Relaxed structures from a DFT study of a Ga vacancy near the interface of pseudomorphic Al0.5Ga0.5N on GaN(0001)

They can include metastable forms and reference structures, such as a clean host or a free molecule. Learned potentials proposed many of the starting structures, and made any amorphous part.

A periodic cell (Al40Ga119N160, charge +3), relaxed in r2SCAN:
319
Lattice="12.7344 0 0 0 11.0283 0 0 0 25.6158" pbc="T T T"
N 0 1.821 0.733
N 3.178 1.819 0.689
N 6.362 1.821 0.733
N 9.545 1.821 0.685
N 1.587 4.583 0.676
N 4.772 4.585 0.72
N 7.953 4.579 0.684
N 11.141 4.581 0.73
N 0 7.333 0.671
N 3.181 7.338 0.71
N 6.355 7.332 0.668
N 9.548 7.338 0.728
N 1.598 10.088 0.709
N 4.76 10.085 0.661
N 7.954 10.094 0.73
N 11.139 10.092 0.685
Ga 4.765 0.893 1.349
Ga 3.174 3.66 1.349
Ga 1.583 6.415 1.349
Ga 7.946 6.416 1.347
Ga 6.352 9.169 1.342
Ga 12.728 9.169 1.344
Ga 1.594 0.901 1.361
Ga 7.961 0.907 1.366
Ga 11.132 0.901 1.355
Ga 0.003 3.666 1.362
Ga 6.367 3.666 1.361
Ga 9.541 3.659 1.352
Ga 4.775 6.422 1.361
Ga 11.146 6.422 1.36
Ga 3.185 9.174 1.363
Ga 9.552 9.178 1.365
N 1.59 0.906 3.308
N 4.769 0.903 3.3
N 7.956 0.91 3.312
N 11.137 0.908 3.305
N -0.001 3.667 3.309
N 3.178 3.665 3.3
N 6.362 3.667 3.308
N 9.544 3.666 3.302
N 1.588 6.424 3.3
N 4.771 6.426 3.307
N 7.95 6.424 3.299
N 11.142 6.426 3.307
N 3.181 9.18 3.307
N 6.358 9.179 3.296
N 9.548 9.182 3.31
N 12.731 9.179 3.297
Ga 3.18 1.827 3.944
Ga 6.36 1.828 3.941
Ga 9.547 1.83 3.946
Ga 12.731 1.828 3.941
Ga 1.589 4.587 3.945
Ga 4.77 4.586 3.941
Ga 7.955 4.587 3.942
Ga 11.138 4.586 3.939
Ga 3.178 7.342 3.945
Ga 6.362 7.344 3.945
Ga 9.545 7.342 3.939
Ga 12.732 7.344 3.945
Ga 1.587 10.097 3.945
Ga 4.771 10.098 3.948
Ga 7.952 10.098 3.941
Ga 11.141 10.1 3.944
N 3.18 1.832 5.902
N 6.36 1.833 5.899
N 9.546 1.835 5.9
N 12.732 1.833 5.899
N 1.588 4.594 5.9
N 4.77 4.593 5.899
N 7.954 4.592 5.898
N 11.138 4.591 5.896
N 6.361 7.35 5.902
N 9.546 7.348 5.896
N 12.732 7.349 5.903
N 3.179 7.35 5.903
N 1.589 10.104 5.903
N 4.769 10.104 5.904
N 7.952 10.104 5.899
N 11.14 10.104 5.901
Ga 1.587 0.914 6.533
Ga 4.771 0.914 6.534
Ga 7.954 0.915 6.527
Ga 11.138 0.916 6.527
Ga 3.179 3.673 6.526
Ga 6.363 3.673 6.527
Ga 9.546 3.674 6.528
Ga 12.729 3.673 6.527
Ga 1.589 6.431 6.533
Ga 4.769 6.43 6.533
Ga 7.955 6.429 6.527
Ga 11.136 6.429 6.527
Ga 3.179 9.187 6.537
Ga 6.362 9.188 6.534
Ga 9.545 9.185 6.527
Ga 12.731 9.188 6.533
N 1.586 0.918 8.503
N 4.771 0.917 8.501
N 7.955 0.921 8.491
N 11.137 0.922 8.488
N 3.179 3.678 8.487
N 6.363 3.68 8.491
N 9.546 3.68 8.49
N 12.728 3.68 8.49
N 1.59 6.437 8.5
N 4.767 6.437 8.502
N 7.955 6.435 8.489
N 11.136 6.435 8.491
N 3.179 9.193 8.509
N 6.359 9.194 8.5
N 9.545 9.191 8.492
N 12.732 9.194 8.499
Ga 3.18 1.845 9.111
Ga 6.366 1.843 9.113
Ga 9.547 1.843 9.112
Ga 12.724 1.843 9.112
Ga 1.588 4.594 9.11
Ga 4.77 4.594 9.112
Ga 7.956 4.599 9.115
Ga 11.136 4.598 9.117
Ga 3.178 7.357 9.128
Ga 6.367 7.354 9.111
Ga 9.544 7.353 9.117
Ga 12.726 7.353 9.11
Ga 1.587 10.11 9.128
Ga 4.771 10.111 9.127
Ga 7.955 10.113 9.114
Ga 11.135 10.114 9.11
N 6.365 1.85 11.082
N 9.548 1.849 11.078
N 12.722 1.849 11.081
N 3.182 1.855 11.079
N 1.589 4.6 11.076
N 4.768 4.598 11.082
N 7.956 4.606 11.083
N 11.135 4.603 11.087
N 3.176 7.366 11.123
N 6.37 7.359 11.077
N 9.543 7.357 11.089
N 12.725 7.357 11.076
N 1.588 10.113 11.123
N 4.768 10.115 11.12
N 7.953 10.117 11.084
N 11.136 10.12 11.077
Ga 1.584 0.949 11.681
Ga 4.774 0.946 11.696
Ga 7.959 0.93 11.696
Ga 11.133 0.928 11.706
Ga 3.177 3.691 11.712
Ga 6.366 3.689 11.7
Ga 9.544 3.684 11.71
Ga 12.728 3.688 11.7
Ga 1.569 6.43 11.693
Ga 4.788 6.433 11.685
Ga 7.955 6.439 11.717
Ga 11.134 6.44 11.705
Ga 3.18 9.202 11.721
Ga 6.377 9.187 11.703
Ga 9.546 9.197 11.696
Ga 12.709 9.187 11.695
N 4.75 0.941 13.676
N 11.108 0.914 13.688
N 1.612 0.981 13.651
N 7.988 0.951 13.664
N 0.026 3.716 13.671
N 3.149 3.683 13.701
N 6.395 3.717 13.671
N 9.515 3.673 13.689
N 1.54 6.413 13.675
N 7.92 6.431 13.703
N 4.819 6.45 13.653
N 11.171 6.466 13.676
N 6.352 9.172 13.688
N 9.577 9.215 13.664
N 12.676 9.171 13.684
N 3.208 9.228 13.842
Al 3.184 1.864 14.247
Ga 3.178 7.267 14.191
Ga 1.494 10.179 14.191
Al 4.852 10.173 14.199
Ga 6.381 1.87 14.264
Al 9.548 1.856 14.255
Ga 12.715 1.871 14.266
Al 1.582 4.605 14.271
Ga 4.779 4.606 14.285
Al 7.96 4.611 14.262
Ga 11.133 4.61 14.272
Al 6.361 7.355 14.277
Ga 9.547 7.361 14.274
Al 12.73 7.352 14.268
Ga 7.972 10.126 14.261
Al 11.121 10.125 14.252
Al 3.175 9.221 16.066
N 4.775 10.133 16.134
N 3.15 1.834 16.154
N 9.517 1.835 16.16
N 0.031 1.882 16.239
N 6.394 1.886 16.238
N 1.568 4.621 16.192
N 7.921 4.594 16.165
N 11.172 4.628 16.241
N 0 7.337 16.196
N 6.287 7.336 16.209
N 3.202 7.389 16.19
N 9.578 7.374 16.249
N 7.985 10.14 16.235
N 11.108 10.103 16.158
N 1.593 10.159 16.21
N 4.788 4.66 16.275
Al 1.593 0.946 16.764
Ga 4.772 0.95 16.767
Al 7.963 0.942 16.783
Ga 11.132 0.935 16.786
Al 0.005 3.71 16.794
Ga 3.173 3.682 16.8
Al 6.364 3.714 16.792
Ga 9.541 3.689 16.797
Ga 7.94 6.438 16.803
Al 11.154 6.443 16.802
Ga 1.639 6.47 16.838
Al 4.701 6.48 16.835
Ga 6.366 9.197 16.771
Al 9.551 9.199 16.779
Ga 12.716 9.196 16.766
N 1.631 0.944 18.67
N 4.751 0.918 18.738
N 7.989 0.953 18.686
N 0.063 3.746 18.693
N 6.374 3.748 18.692
N 11.236 6.471 18.701
N 6.342 9.173 18.738
N 9.585 9.204 18.677
N 12.693 9.17 18.739
N 11.116 0.912 18.757
N 3.153 3.611 18.761
N 9.515 3.681 18.762
N 7.863 6.436 18.767
N 4.498 6.519 18.838
N 1.841 6.467 18.894
Al 3.185 1.819 19.345
Ga 6.408 1.908 19.334
Al 9.547 1.857 19.332
Ga 12.71 1.903 19.336
Al 7.946 4.613 19.34
Ga 11.151 4.615 19.343
Ga 9.556 7.353 19.334
Ga 8.018 10.127 19.331
Al 11.095 10.116 19.328
Al 1.648 4.559 19.369
Ga 4.726 4.572 19.367
N 3.185 7.221 19.406
Al 0.057 7.37 19.364
Al 6.297 7.378 19.363
Ga 1.293 10.289 19.42
Al 5.099 10.298 19.432
N 3.211 7.251 20.977
N 3.147 1.788 21.221
N 9.514 1.804 21.217
N 1.558 4.522 21.233
N 7.919 4.559 21.222
N 6.322 7.315 21.222
N 12.706 7.314 21.223
N 4.738 10.065 21.19
N 11.108 10.072 21.21
N 0.034 1.833 21.283
N 6.394 1.832 21.283
N 4.806 4.558 21.298
N 11.176 4.596 21.292
N 9.58 7.355 21.282
N 1.621 10.104 21.257
N 7.984 10.111 21.28
Ga 1.567 6.367 21.828
Al 4.795 6.371 21.816
Al 3.187 9.144 21.759
Al 1.6 0.926 21.894
Ga 4.759 0.923 21.9
Al 7.968 0.908 21.876
Ga 11.125 0.901 21.877
Ga 3.174 3.636 21.899
Al 6.382 3.655 21.884
Ga 9.54 3.657 21.877
Al 12.727 3.653 21.885
Ga 7.955 6.405 21.875
Al 11.139 6.413 21.873
Ga 6.382 9.147 21.897
Ga 12.692 9.148 21.898
Al 9.554 9.173 21.876
N 4.788 6.439 23.7
N 3.216 9.156 23.654
N 1.627 0.911 23.76
N 4.735 0.871 23.822
N 7.991 0.922 23.757
N 11.106 0.881 23.819
N 3.147 3.627 23.83
N 9.513 3.64 23.821
N 0.033 3.674 23.762
N 6.399 3.675 23.762
N 1.568 6.395 23.772
N 7.917 6.396 23.816
N 11.176 6.437 23.754
N 6.329 9.152 23.816
N 9.583 9.195 23.755
N 12.697 9.152 23.818
Ga -0.001 1.82 24.414
Al 3.176 1.812 24.425
Ga 6.373 1.821 24.415
Al 9.544 1.821 24.413
Al 1.586 4.571 24.405
Ga 4.776 4.58 24.398
Al 7.953 4.575 24.413
Ga 11.143 4.58 24.408
Ga 3.185 7.328 24.391
Al 6.352 7.325 24.396
Ga 9.552 7.338 24.407
Al 12.73 7.326 24.4
Ga 1.604 10.079 24.386
Al 4.759 10.073 24.388
Ga 7.965 10.099 24.411
Al 11.132 10.093 24.417

A periodic cell (Al40Ga119N160, charge +2, net moment 1 μB), relaxed in r2SCAN:
319
Lattice="12.7344 0 0 0 11.0283 0 0 0 25.6158" pbc="T T T"
N 3.163 1.829 0.686
N 6.345 1.831 0.724
N 9.527 1.829 0.685
N 12.717 1.829 0.738
N 1.569 4.587 0.684
N 4.755 4.599 0.702
N 7.934 4.587 0.676
N 11.122 4.587 0.737
N 3.161 7.346 0.708
N 6.33 7.339 0.651
N 9.524 7.346 0.731
N 12.709 7.343 0.69
N 1.577 10.099 0.721
N 4.744 10.095 0.662
N 7.934 10.102 0.727
N 11.117 10.102 0.692
Ga 4.75 0.903 1.342
Ga 3.163 3.669 1.341
Ga 6.347 3.676 1.347
Ga 9.521 3.666 1.348
Ga 1.565 6.423 1.347
Ga 7.921 6.423 1.335
Ga 6.334 9.174 1.332
Ga 12.709 9.181 1.35
Ga 1.58 0.913 1.361
Ga 7.942 0.915 1.358
Ga 11.114 0.91 1.355
Ga 12.719 3.672 1.364
Ga 4.756 6.43 1.351
Ga 11.121 6.429 1.362
Ga 3.168 9.182 1.358
Ga 9.531 9.186 1.362
N 1.581 0.913 3.309
N 4.759 0.909 3.296
N 7.945 0.915 3.306
N 11.127 0.914 3.306
N 3.17 3.671 3.296
N 6.351 3.673 3.299
N 9.533 3.671 3.3
N 12.723 3.672 3.311
N 1.577 6.429 3.299
N 4.76 6.431 3.3
N 7.937 6.429 3.292
N 11.129 6.431 3.31
N 3.171 9.185 3.305
N 6.348 9.182 3.289
N 9.537 9.188 3.309
N 12.72 9.186 3.302
Ga 3.173 1.833 3.94
Ga 6.351 1.834 3.934
Ga 9.537 1.835 3.942
Ga 12.722 1.833 3.942
Ga 1.581 4.592 3.941
Ga 4.761 4.592 3.936
Ga 7.943 4.592 3.936
Ga 11.127 4.59 3.938
Ga 3.169 7.347 3.941
Ga 6.352 7.349 3.939
Ga 9.533 7.347 3.935
Ga 12.722 7.349 3.944
Ga 1.579 10.104 3.943
Ga 4.763 10.103 3.941
Ga 7.941 10.104 3.935
Ga 11.13 10.105 3.944
N 3.178 1.835 5.898
N 6.358 1.836 5.892
N 9.545 1.837 5.896
N 12.73 1.835 5.899
N 1.587 4.596 5.897
N 4.768 4.596 5.893
N 7.952 4.594 5.891
N 11.136 4.593 5.894
N 9.543 7.35 5.892
N 3.177 7.352 5.898
N 6.359 7.352 5.896
N 12.73 7.352 5.901
N 1.587 10.107 5.901
N 4.768 10.107 5.898
N 7.95 10.106 5.893
N 11.138 10.107 5.9
Ga 1.586 0.916 6.533
Ga 4.77 0.917 6.529
Ga 7.953 0.918 6.523
Ga 11.137 0.918 6.527
Ga 3.178 3.675 6.525
Ga 6.361 3.675 6.523
Ga 9.545 3.676 6.525
Ga 12.728 3.675 6.526
Ga 1.588 6.433 6.531
Ga 4.768 6.432 6.53
Ga 7.954 6.432 6.523
Ga 11.136 6.431 6.525
Ga 3.178 9.189 6.534
Ga 6.36 9.19 6.529
Ga 9.544 9.188 6.524
Ga 12.73 9.19 6.533
N 1.593 0.917 8.5
N 4.776 0.917 8.493
N 7.962 0.921 8.483
N 11.145 0.922 8.486
N 0.001 3.678 8.488
N 3.184 3.677 8.483
N 6.369 3.678 8.483
N 9.554 3.679 8.484
N 1.597 6.436 8.495
N 4.773 6.436 8.495
N 7.962 6.435 8.481
N 11.145 6.434 8.486
N 0.005 9.194 8.496
N 3.184 9.192 8.502
N 6.365 9.194 8.492
N 9.553 9.191 8.485
Ga 3.187 1.843 9.112
Ga 6.372 1.84 9.109
Ga 9.555 1.842 9.111
Ga 12.733 1.842 9.116
Ga 1.595 4.595 9.112
Ga 4.776 4.592 9.111
Ga 7.964 4.597 9.108
Ga 11.144 4.597 9.118
Ga 0.001 7.352 9.112
Ga 3.185 7.356 9.128
Ga 6.374 7.353 9.107
Ga 9.554 7.352 9.113
Ga 1.595 10.109 9.131
Ga 4.776 10.11 9.125
Ga 7.963 10.113 9.109
Ga 11.144 10.114 9.111
N 0.004 1.847 11.083
N 6.378 1.841 11.072
N 9.564 1.845 11.072
N 3.193 1.85 11.076
N 1.602 4.599 11.073
N 4.781 4.592 11.075
N 7.974 4.6 11.068
N 11.153 4.599 11.085
N 0.009 7.355 11.075
N 3.191 7.362 11.113
N 6.385 7.355 11.067
N 9.563 7.355 11.078
N 1.604 10.108 11.12
N 4.779 10.112 11.108
N 7.971 10.115 11.072
N 11.154 10.118 11.074
Ga 1.6 0.941 11.691
Ga 4.786 0.94 11.698
Ga 7.974 0.926 11.693
Ga 11.149 0.926 11.709
Ga 0.012 3.686 11.709
Ga 3.188 3.686 11.715
Ga 6.384 3.682 11.692
Ga 9.56 3.68 11.709
Ga 1.589 6.428 11.702
Ga 4.802 6.428 11.683
Ga 7.975 6.433 11.704
Ga 11.154 6.437 11.707
Ga 3.196 9.194 11.731
Ga 6.391 9.188 11.693
Ga 9.563 9.194 11.694
Ga 12.728 9.184 11.703
N 6.425 3.703 13.649
N 4.845 6.441 13.64
N 4.765 0.932 13.672
N 8.012 0.945 13.653
N 11.131 0.911 13.687
N 1.633 0.966 13.658
N 0.052 3.711 13.678
N 3.16 3.673 13.693
N 9.541 3.667 13.683
N 1.567 6.411 13.68
N 7.955 6.421 13.674
N 11.2 6.46 13.672
N 6.373 9.177 13.664
N 9.601 9.212 13.654
N 12.701 9.167 13.687
N 3.232 9.213 13.824
Ga 3.213 7.254 14.221
Al 6.4 7.354 14.247
Ga 1.529 10.162 14.21
Al 4.868 10.16 14.203
Ga 0.006 1.865 14.278
Al 3.202 1.858 14.257
Ga 6.402 1.859 14.261
Al 9.569 1.851 14.256
Al 1.607 4.608 14.29
Ga 4.805 4.587 14.271
Al 7.983 4.605 14.255
Ga 11.157 4.605 14.279
Al 0.023 7.348 14.28
Ga 9.573 7.357 14.27
Ga 7.993 10.12 14.258
Al 11.145 10.121 14.255
N 6.369 7.347 16.134
Al 3.212 9.193 16.121
N 4.801 10.121 16.132
N 3.168 1.827 16.162
N 9.54 1.83 16.157
N 0.058 1.878 16.25
N 6.421 1.861 16.225
N 1.592 4.637 16.216
N 4.826 4.608 16.217
N 7.95 4.586 16.154
N 11.198 4.622 16.244
N 0.028 7.335 16.203
N 3.262 7.36 16.217
N 9.618 7.375 16.232
N 1.625 10.138 16.228
N 8.017 10.135 16.223
N 11.132 10.104 16.157
Al 1.619 0.933 16.784
Ga 4.794 0.94 16.772
Al 7.987 0.928 16.784
Ga 11.152 0.934 16.794
Al 0.034 3.711 16.812
Ga 3.207 3.69 16.809
Al 6.395 3.691 16.79
Ga 9.562 3.684 16.8
Al 4.835 6.434 16.845
Ga 7.977 6.436 16.8
Al 11.177 6.439 16.804
Ga 6.401 9.177 16.766
Al 9.576 9.194 16.78
Ga 12.73 9.19 16.785
Ga 1.673 6.494 16.881
N 4.966 6.372 18.649
N 1.647 0.917 18.689
N 4.756 0.894 18.742
N 8.016 0.929 18.685
N 0.083 3.747 18.711
N 6.436 3.671 18.68
N 11.223 6.458 18.7
N 6.379 9.164 18.729
N 9.603 9.203 18.678
N 11.129 0.918 18.762
N 3.167 3.641 18.769
N 9.543 3.664 18.762
N 7.985 6.421 18.758
N 12.667 9.178 18.755
N 1.689 6.542 19.002
Al 3.197 1.834 19.343
Ga 6.428 1.875 19.329
Al 9.555 1.85 19.332
Ga 12.73 1.895 19.341
Ga 4.81 4.627 19.295
Al 7.968 4.6 19.32
Ga 11.159 4.609 19.349
Al 6.366 7.31 19.3
Ga 9.577 7.349 19.337
Ga 8.026 10.112 19.326
Al 11.094 10.13 19.336
Al 1.655 4.59 19.401
Al 12.698 7.384 19.396
Ga 1.326 10.233 19.435
Al 5.102 10.258 19.422
N 2.611 7.525 19.624
N 2.982 7.333 21.026
N 3.131 1.8 21.223
N 9.498 1.81 21.221
N 7.904 4.564 21.212
N 6.302 7.328 21.196
N 4.701 10.056 21.186
N 11.08 10.087 21.222
N 0.013 1.847 21.293
N 6.378 1.833 21.284
N 1.531 4.535 21.262
N 4.783 4.58 21.267
N 11.155 4.607 21.304
N 12.629 7.334 21.26
N 9.551 7.367 21.296
N 1.574 10.136 21.296
N 7.965 10.118 21.282
Al 4.739 6.403 21.726
Al 3.129 9.181 21.8
Al 1.577 0.946 21.897
Ga 4.742 0.923 21.886
Al 7.949 0.913 21.873
Ga 11.107 0.911 21.88
Ga 3.169 3.656 21.882
Al 6.354 3.671 21.857
Ga 9.517 3.664 21.872
Al 12.704 3.66 21.892
Ga 1.464 6.369 21.894
Ga 7.918 6.413 21.858
Al 11.089 6.422 21.894
Ga 6.359 9.143 21.877
Al 9.528 9.182 21.878
Ga 12.658 9.168 21.917
N 4.743 6.463 23.65
N 6.374 3.689 23.747
N 3.187 9.181 23.686
N 1.606 0.929 23.769
N 4.714 0.881 23.816
N 7.971 0.931 23.758
N 11.085 0.891 23.826
N 3.125 3.641 23.824
N 9.489 3.647 23.823
N 0.006 3.682 23.774
N 1.52 6.401 23.82
N 7.886 6.404 23.81
N 11.141 6.443 23.776
N 6.303 9.163 23.807
N 9.559 9.205 23.763
N 12.67 9.164 23.841
Al 3.159 1.827 24.417
Ga 6.351 1.835 24.399
Al 9.522 1.83 24.41
Ga 12.712 1.83 24.417
Al 1.562 4.574 24.413
Ga 4.751 4.604 24.367
Al 7.927 4.585 24.4
Ga 11.116 4.586 24.412
Ga 3.155 7.34 24.384
Al 6.315 7.334 24.367
Ga 9.515 7.347 24.405
Al 12.691 7.339 24.422
Ga 1.576 10.098 24.397
Al 4.739 10.087 24.387
Ga 7.938 10.107 24.403
Al 11.105 10.104 24.422

A periodic cell (Al40Ga119N160, charge +1), relaxed in r2SCAN:
319
Lattice="12.7344 0 0 0 11.0283 0 0 0 25.6158" pbc="T T T"
N 0.002 1.839 0.739
N 3.185 1.836 0.695
N 6.371 1.84 0.742
N 9.551 1.839 0.693
N 1.591 4.591 0.689
N 4.778 4.593 0.74
N 7.958 4.595 0.692
N 11.145 4.597 0.734
N 3.188 7.354 0.706
N 6.37 7.354 0.695
N 9.553 7.353 0.738
N 12.731 7.352 0.689
N 1.592 10.112 0.741
N 4.779 10.112 0.696
N 7.964 10.112 0.74
N 11.142 10.11 0.695
Ga 1.594 6.434 1.332
Ga 4.775 6.441 1.349
Ga 3.191 9.185 1.35
Ga 12.73 9.184 1.35
Ga 1.597 0.922 1.364
Ga 4.772 0.916 1.356
Ga 7.967 0.924 1.365
Ga 11.138 0.917 1.352
Ga 0.007 3.681 1.361
Ga 3.177 3.674 1.35
Ga 6.373 3.681 1.365
Ga 9.547 3.675 1.35
Ga 7.955 6.431 1.352
Ga 11.151 6.437 1.361
Ga 6.364 9.188 1.353
Ga 9.559 9.193 1.364
N 1.593 0.92 3.314
N 4.773 0.918 3.309
N 7.96 0.92 3.315
N 11.139 0.917 3.307
N 0 3.676 3.312
N 3.181 3.674 3.306
N 6.368 3.676 3.315
N 9.547 3.674 3.305
N 1.59 6.432 3.296
N 4.775 6.434 3.306
N 7.956 6.431 3.307
N 11.143 6.433 3.312
N 3.185 9.189 3.306
N 6.365 9.189 3.308
N 9.552 9.191 3.314
N 12.731 9.188 3.305
Ga 3.183 1.838 3.944
Ga 6.365 1.837 3.943
Ga 9.551 1.838 3.945
Ga 12.733 1.837 3.939
Ga 1.591 4.597 3.938
Ga 4.773 4.596 3.937
Ga 7.959 4.595 3.944
Ga 11.14 4.594 3.939
Ga 0.002 7.35 3.938
Ga 3.181 7.35 3.935
Ga 6.365 7.351 3.941
Ga 9.549 7.351 3.94
Ga 1.592 10.106 3.936
Ga 4.774 10.107 3.942
Ga 7.957 10.108 3.942
Ga 11.143 10.108 3.943
N 3.181 1.836 5.899
N 6.364 1.836 5.899
N 9.548 1.836 5.9
N 12.731 1.835 5.896
N 1.589 4.593 5.896
N 4.772 4.593 5.896
N 7.956 4.593 5.899
N 11.138 4.592 5.895
N 3.18 7.35 5.894
N 12.732 7.35 5.895
N 6.364 7.35 5.898
N 9.546 7.35 5.896
N 1.59 10.107 5.894
N 4.772 10.107 5.899
N 7.956 10.108 5.899
N 11.139 10.108 5.898
Ga 1.588 0.916 6.526
Ga 4.772 0.917 6.528
Ga 7.955 0.917 6.529
Ga 11.139 0.917 6.527
Ga 3.181 3.674 6.524
Ga 6.363 3.674 6.528
Ga 9.547 3.674 6.528
Ga 12.73 3.673 6.524
Ga 1.589 6.431 6.524
Ga 4.771 6.431 6.526
Ga 7.955 6.431 6.527
Ga 11.138 6.43 6.523
Ga 3.18 9.187 6.525
Ga 6.364 9.188 6.526
Ga 9.547 9.188 6.527
Ga 12.732 9.188 6.522
N 1.587 0.916 8.486
N 4.771 0.917 8.487
N 7.953 0.917 8.49
N 11.137 0.916 8.485
N 3.18 3.67 8.483
N 6.362 3.673 8.489
N 9.543 3.673 8.486
N 12.726 3.67 8.483
N 1.585 6.428 8.483
N 4.769 6.429 8.488
N 7.953 6.429 8.485
N 11.134 6.428 8.482
N 3.179 9.187 8.488
N 6.364 9.188 8.485
N 9.546 9.187 8.487
N 12.729 9.189 8.48
Ga 3.179 1.834 9.114
Ga 6.361 1.836 9.117
Ga 9.547 1.837 9.113
Ga 12.728 1.833 9.114
Ga 1.586 4.587 9.104
Ga 4.768 4.589 9.113
Ga 7.954 4.592 9.115
Ga 11.135 4.591 9.112
Ga 3.176 7.347 9.111
Ga 6.364 7.35 9.109
Ga 9.543 7.348 9.112
Ga 12.725 7.351 9.102
Ga 1.584 10.106 9.11
Ga 4.773 10.107 9.109
Ga 7.955 10.107 9.114
Ga 11.139 10.107 9.11
N 3.179 1.832 11.077
N 6.358 1.836 11.083
N 9.548 1.838 11.073
N 12.726 1.828 11.077
N 1.585 4.579 11.06
N 4.766 4.587 11.077
N 7.951 4.592 11.077
N 11.131 4.588 11.073
N 3.171 7.344 11.078
N 9.537 7.347 11.074
N 6.364 7.351 11.07
N 12.719 7.352 11.057
N 1.583 10.104 11.074
N 4.775 10.108 11.071
N 7.954 10.108 11.078
N 11.14 10.107 11.07
Ga 1.585 0.913 11.7
Ga 4.768 0.915 11.708
Ga 7.956 0.921 11.697
Ga 11.134 0.913 11.707
Ga 3.173 3.669 11.706
Ga 6.36 3.675 11.704
Ga 9.541 3.673 11.71
Ga 12.723 3.668 11.693
Ga 1.564 6.416 11.675
Ga 4.774 6.427 11.683
Ga 7.95 6.428 11.708
Ga 11.131 6.428 11.691
Ga 3.179 9.192 11.681
Ga 6.364 9.188 11.699
Ga 9.549 9.186 11.693
Ga 12.726 9.184 11.701
N 0.014 3.679 13.649
N 1.516 6.386 13.629
N 4.802 6.447 13.649
N 11.154 6.444 13.646
N 3.213 9.206 13.647
N 1.618 0.926 13.668
N 4.741 0.895 13.687
N 7.986 0.945 13.656
N 11.104 0.897 13.679
N 3.149 3.651 13.685
N 6.384 3.695 13.673
N 9.507 3.66 13.682
N 7.915 6.414 13.684
N 6.341 9.175 13.675
N 9.584 9.204 13.651
N 12.704 9.168 13.677
Al 1.571 4.58 14.245
Ga 3.129 7.32 14.161
Al 12.714 7.34 14.243
Al 6.363 7.36 14.238
Al 4.782 10.103 14.236
Al 3.179 1.829 14.257
Ga 6.364 1.836 14.27
Al 9.55 1.843 14.254
Ga 12.725 1.831 14.269
Ga 4.762 4.596 14.263
Al 7.951 4.596 14.261
Ga 11.135 4.593 14.268
Ga 9.543 7.349 14.266
Ga 1.589 10.097 14.256
Ga 7.972 10.117 14.251
Al 11.142 10.107 14.25
N 1.543 4.539 16.13
N 3.115 7.312 16.078
N 12.666 7.33 16.128
N 11.12 10.09 16.15
N 0.033 1.831 16.235
N 3.151 1.803 16.164
N 9.525 1.832 16.153
N 6.384 1.861 16.243
N 7.908 4.58 16.166
N 11.166 4.609 16.231
N 6.314 7.357 16.157
N 9.556 7.369 16.23
N 4.756 10.068 16.158
N 8.019 10.153 16.211
N 4.78 4.652 16.281
N 1.653 10.084 16.268
Al 4.684 6.509 16.629
Al 3.205 9.075 16.623
Al 1.596 0.894 16.779
Ga 4.762 0.9 16.79
Al 7.976 0.943 16.784
Ga 11.132 0.91 16.798
Ga 3.144 3.666 16.781
Al 6.353 3.692 16.787
Ga 9.54 3.682 16.802
Al 12.731 3.665 16.795
Ga 1.529 6.394 16.835
Ga 7.931 6.433 16.794
Al 11.132 6.434 16.798
Ga 6.423 9.223 16.786
Al 9.568 9.193 16.783
Ga 12.72 9.156 16.775
N 4.66 7.479 18.404
N 4.026 8.576 18.401
N 1.619 0.893 18.687
N 8.025 0.987 18.681
N 0.015 3.657 18.69
N 6.378 3.698 18.694
N 1.414 6.319 18.693
N 11.125 6.461 18.691
N 9.613 9.206 18.678
N 12.678 9.151 18.745
N 4.734 0.844 18.761
N 11.101 0.891 18.766
N 3.119 3.595 18.752
N 9.5 3.686 18.763
N 7.854 6.432 18.757
N 6.535 9.293 18.759
Ga 6.403 1.799 19.343
Al 9.561 1.875 19.341
Al 1.556 4.626 19.329
Al 7.942 4.616 19.348
Ga 11.151 4.616 19.329
Al 0.017 7.294 19.327
Ga 9.548 7.359 19.341
Al 11.111 10.1 19.34
Al 3.159 1.761 19.351
Ga 12.699 1.866 19.351
Al 6.453 7.529 19.379
Al 4.97 10.095 19.379
Ga 8.09 10.188 19.363
Ga 4.736 4.235 19.466
Ga 1.283 10.235 19.469
N 3.153 1.812 21.23
N 9.523 1.827 21.229
N 1.55 4.563 21.222
N 7.92 4.581 21.23
N 6.332 7.347 21.221
N 12.69 7.327 21.221
N 4.754 10.087 21.221
N 11.117 10.087 21.227
N 0.036 1.848 21.302
N 6.402 1.858 21.293
N 4.807 4.607 21.3
N 11.173 4.614 21.291
N 9.572 7.375 21.297
N 1.625 10.129 21.306
N 8.016 10.146 21.316
N 3.229 7.378 21.425
Ga 1.636 6.458 21.815
Al 1.601 0.939 21.907
Ga 4.768 0.912 21.89
Al 7.98 0.934 21.893
Ga 11.135 0.912 21.885
Al 0.004 3.688 21.875
Ga 3.13 3.675 21.902
Al 6.396 3.679 21.901
Ga 9.55 3.681 21.878
Ga 7.949 6.433 21.885
Al 11.152 6.435 21.87
Al 4.74 6.476 21.866
Al 3.205 9.137 21.87
Ga 12.709 9.141 21.903
Ga 6.378 9.196 21.904
Al 9.566 9.192 21.891
N 1.629 0.945 23.778
N 4.748 0.905 23.832
N 7.999 0.946 23.775
N 11.109 0.899 23.833
N 0.033 3.694 23.765
N 3.152 3.656 23.837
N 6.409 3.694 23.774
N 9.517 3.659 23.829
N 1.544 6.404 23.824
N 4.843 6.437 23.772
N 7.93 6.416 23.831
N 11.176 6.455 23.763
N 3.224 9.246 23.774
N 6.339 9.174 23.839
N 9.594 9.212 23.775
N 12.704 9.171 23.839
Ga 3.188 7.353 24.34
Ga 0.003 1.847 24.411
Al 3.185 1.838 24.423
Ga 6.377 1.842 24.416
Al 9.552 1.842 24.417
Al 1.583 4.605 24.408
Ga 4.786 4.604 24.413
Al 7.961 4.597 24.417
Ga 11.151 4.602 24.403
Al 0.006 7.338 24.408
Al 6.368 7.346 24.42
Ga 9.562 7.354 24.408
Ga 1.606 10.112 24.415
Al 4.771 10.112 24.422
Ga 7.973 10.116 24.413
Al 11.144 10.108 24.421
